Relaxed point defects in Sr6ZrO8 (Fm-3m)

Each is one defect in a periodic cell, named by the atoms that it adds and removes. Nearby atoms may have rearranged, and its site needn't be the most stable one. Unless it was free, the lattice is the bulk crystal's, which may come from another functional.

One O vacancy (O31Sr24Zr4), relaxed in r2SCAN:
59
Lattice="0 10.1444 0 -10.1444 0 0 0 0 10.1444" pbc="T T T"
Zr -0.113 -0.001 0.005
O -10.136 2.123 0.003
Sr -7.602 2.587 0.002
Sr -2.546 2.56 0.002
O -5.055 2.955 0.001
O -7.21 5.074 0.002
Zr -5.063 5.074 0.001
O -2.914 5.076 0
O -5.052 7.194 0.001
Sr -7.605 7.552 0.004
Sr -2.547 7.586 0.004
O -10.139 8.026 0.003
O -10.139 -0.001 2.124
O -5.069 5.073 2.147
Sr -10.14 2.54 2.536
O -7.613 2.546 2.548
Sr -5.079 2.513 2.513
O -2.534 2.535 2.536
Sr -2.546 5.074 2.546
Sr -10.142 7.606 2.539
O -7.614 7.601 2.55
Sr -5.08 7.635 2.512
O -2.536 7.613 2.536
Sr -7.607 0.002 2.592
Sr -2.547 0.002 2.561
Sr -7.593 5.074 2.553
O -10.142 5.073 2.93
O -5.052 0.001 2.951
O -7.207 0 5.071
Zr -5.063 0.001 5.073
O -2.913 0.001 5.071
O -5.069 2.145 5.073
Sr -2.543 2.546 5.075
Sr -7.592 2.554 5.075
O -10.142 2.931 5.073
O -7.998 5.073 5.074
O -2.139 5.073 5.073
Zr 0 5.073 5.074
O -10.142 7.214 5.074
Sr -7.592 7.592 5.075
Sr -2.545 7.6 5.075
O -5.069 8.001 5.074
O -5.053 0.001 7.194
O -10.143 5.073 7.216
Sr -7.603 0.004 7.557
Sr -2.545 0.005 7.586
Sr -10.139 2.537 7.609
O -7.61 2.548 7.602
Sr -5.077 2.514 7.633
O -2.533 2.537 7.613
Sr -7.595 5.075 7.595
Sr -2.545 5.076 7.599
Sr -10.139 7.609 7.607
O -7.611 7.603 7.603
Sr -5.077 7.633 7.634
O -2.533 7.615 7.615
O -10.135 -0.001 8.024
O -5.07 5.074 8
O -2.174 0.008 10.139

One O vacancy (O31Sr24Zr4, charge +2), relaxed in HSE06:
59
Lattice="0 10.1444 0 -10.1444 0 0 0 0 10.1444" pbc="T T T"
O -2.243 0 0.001
Zr -0.284 0.002 0.001
O -10.067 2.055 0.002
Sr -2.577 2.599 -0.001
Sr -7.613 2.748 0.001
O -5.095 2.944 0.002
O -7.227 5.073 0.001
Zr -5.041 5.074 0.001
O -2.937 5.072 0.001
O -5.097 7.203 0.001
Sr -7.616 7.398 0
Sr -2.58 7.546 0.001
O -10.069 8.092 0.001
O -10.068 0.001 2.054
O -5.067 5.072 2.125
O -7.605 2.508 2.505
Sr -5.072 2.538 2.539
O -2.529 2.526 2.523
Sr 0.001 2.544 2.545
Sr -10.14 7.601 2.544
O -7.602 7.642 2.504
Sr -5.069 7.607 2.539
O -2.526 7.622 2.525
Sr -2.578 0.002 2.6
Sr -7.578 5.076 2.595
Sr -2.527 5.074 2.562
Sr -7.615 0.003 2.75
O -5.097 0 2.944
O -10.116 5.073 2.938
O -7.228 0 5.074
Zr -5.041 0.001 5.073
O -2.937 0.002 5.073
O -5.065 2.126 5.073
Sr -7.577 2.593 5.073
Sr -2.526 2.562 5.072
O -10.115 2.939 5.074
Zr -10.139 5.074 5.073
O -7.979 5.072 5.073
O -2.113 5.074 5.074
O -10.117 7.209 5.073
Sr -7.58 7.551 5.072
Sr -2.528 7.585 5.073
O -5.068 8.021 5.073
O -5.097 0.001 7.201
O -10.117 5.073 7.207
Sr -7.615 0.001 7.398
Sr -2.579 0.002 7.547
Sr -10.143 2.544 7.603
O -7.604 2.506 7.641
Sr -5.071 2.54 7.608
O -2.528 2.525 7.62
Sr -7.579 5.073 7.552
Sr -2.527 5.074 7.585
Sr -10.139 7.601 7.601
O -7.601 7.64 7.64
Sr -5.067 7.607 7.607
O -2.524 7.622 7.622
O -5.067 5.074 8.021
O -10.069 0.001 8.092

One O vacancy (O31Sr24Zr4, charge +1, atomic moments summing to 0.2 μB), relaxed in HSE06:
59
Lattice="0 10.1444 0 -10.1444 0 0 0 0 10.1444" pbc="T T T"
O -2.192 0.003 0.002
Zr -0.199 0.002 0.004
O -10.118 2.09 0.004
Sr -2.567 2.584 0.002
Sr -7.61 2.658 0.002
O -5.082 2.951 0.003
O -7.221 5.074 0.004
Zr -5.059 5.074 0.002
O -2.935 5.074 0.004
O -5.081 7.198 0.004
Sr -7.612 7.488 0.002
Sr -2.566 7.563 0.001
O -10.12 8.059 0.004
O -10.119 0.001 2.09
O -5.074 5.074 2.133
Sr -10.143 2.545 2.546
O -7.611 2.529 2.529
Sr -5.075 2.53 2.531
O -2.533 2.533 2.531
Sr -10.142 7.603 2.546
O -7.611 7.62 2.528
Sr -5.076 7.618 2.532
O -2.533 7.62 2.53
Sr -2.567 0.005 2.586
Sr -7.595 5.076 2.574
Sr -2.543 5.076 2.557
Sr -7.613 0.002 2.664
O -10.139 5.074 2.941
O -5.081 0.002 2.951
O -7.219 0.002 5.077
Zr -5.059 0.002 5.075
O -2.935 0.001 5.075
O -5.073 2.133 5.075
Sr -7.595 2.572 5.074
Sr -2.542 2.554 5.074
O -10.139 2.94 5.076
O -8.002 5.074 5.076
O -2.133 5.074 5.076
Zr -0.004 5.075 5.075
O -10.139 7.209 5.076
Sr -7.594 7.576 5.073
Sr -2.542 7.593 5.074
O -5.073 8.016 5.076
O -5.082 0.002 7.198
O -10.139 5.073 7.21
Sr -7.611 0.003 7.492
Sr -2.567 0.004 7.565
Sr -10.142 2.544 7.606
O -7.61 2.53 7.619
Sr -5.074 2.531 7.619
O -2.531 2.532 7.618
Sr -7.595 5.075 7.578
Sr -2.542 5.075 7.596
O -7.612 7.62 7.62
Sr -5.077 7.618 7.621
O -2.534 7.619 7.616
Sr 0 7.603 7.605
O -5.073 5.075 8.016
O -10.118 0.001 8.061

One O vacancy (O31Sr24Zr4), relaxed in HSE06:
59
Lattice="0 10.1444 0 -10.1444 0 0 0 0 10.1444" pbc="T T T"
O -2.169 0.006 -0.001
Zr -0.117 -0.001 0.002
O -10.14 2.113 0.005
Sr -7.6 2.599 -0.001
O -5.056 2.962 0.002
O -7.201 5.081 0.003
Zr -5.06 5.074 0.002
O -2.919 5.076 0.004
O -5.056 7.188 0.003
Sr -7.603 7.559 -0.001
O -0.003 8.035 0.005
O -0.001 0.001 2.111
O -5.07 5.074 2.139
Sr -10.136 2.543 2.541
O -7.609 2.543 2.545
Sr -5.075 2.513 2.514
O -2.531 2.533 2.53
Sr -10.135 7.607 2.543
O -7.609 7.594 2.546
Sr -5.076 7.636 2.514
O -2.53 7.611 2.527
Sr -2.554 0.001 2.567
Sr -7.593 5.07 2.557
Sr -2.549 5.071 2.55
Sr -7.605 10.141 2.602
O 0 5.075 2.94
O -5.054 0.002 2.961
O -7.198 0.002 5.076
Zr -5.06 0.002 5.074
O -2.918 0.004 5.075
O -5.068 2.139 5.075
Sr -2.545 2.549 5.069
Sr -7.592 2.557 5.072
O -10.143 2.939 5.076
O -8.006 5.074 5.075
O -2.133 5.076 5.077
Zr 0 5.074 5.075
O 0.001 7.209 5.075
Sr -7.591 7.591 5.072
Sr -2.547 7.602 5.068
O -5.069 8.01 5.076
O -5.054 0.004 7.186
O -10.142 5.075 7.21
Sr -10.136 2.541 7.61
O -7.608 2.543 7.598
Sr -5.075 2.516 7.634
O -2.531 2.529 7.607
Sr -7.591 5.069 7.593
Sr -2.544 5.069 7.603
Sr -10.138 7.61 7.607
O -7.611 7.595 7.599
Sr -5.078 7.637 7.636
O -2.533 7.608 7.607
Sr -7.6 10.14 7.557
Sr -2.552 10.141 7.587
O -10.14 0.002 8.034
O -5.067 5.077 8.01
Sr -2.552 2.563 10.141
Sr -2.556 7.584 10.138
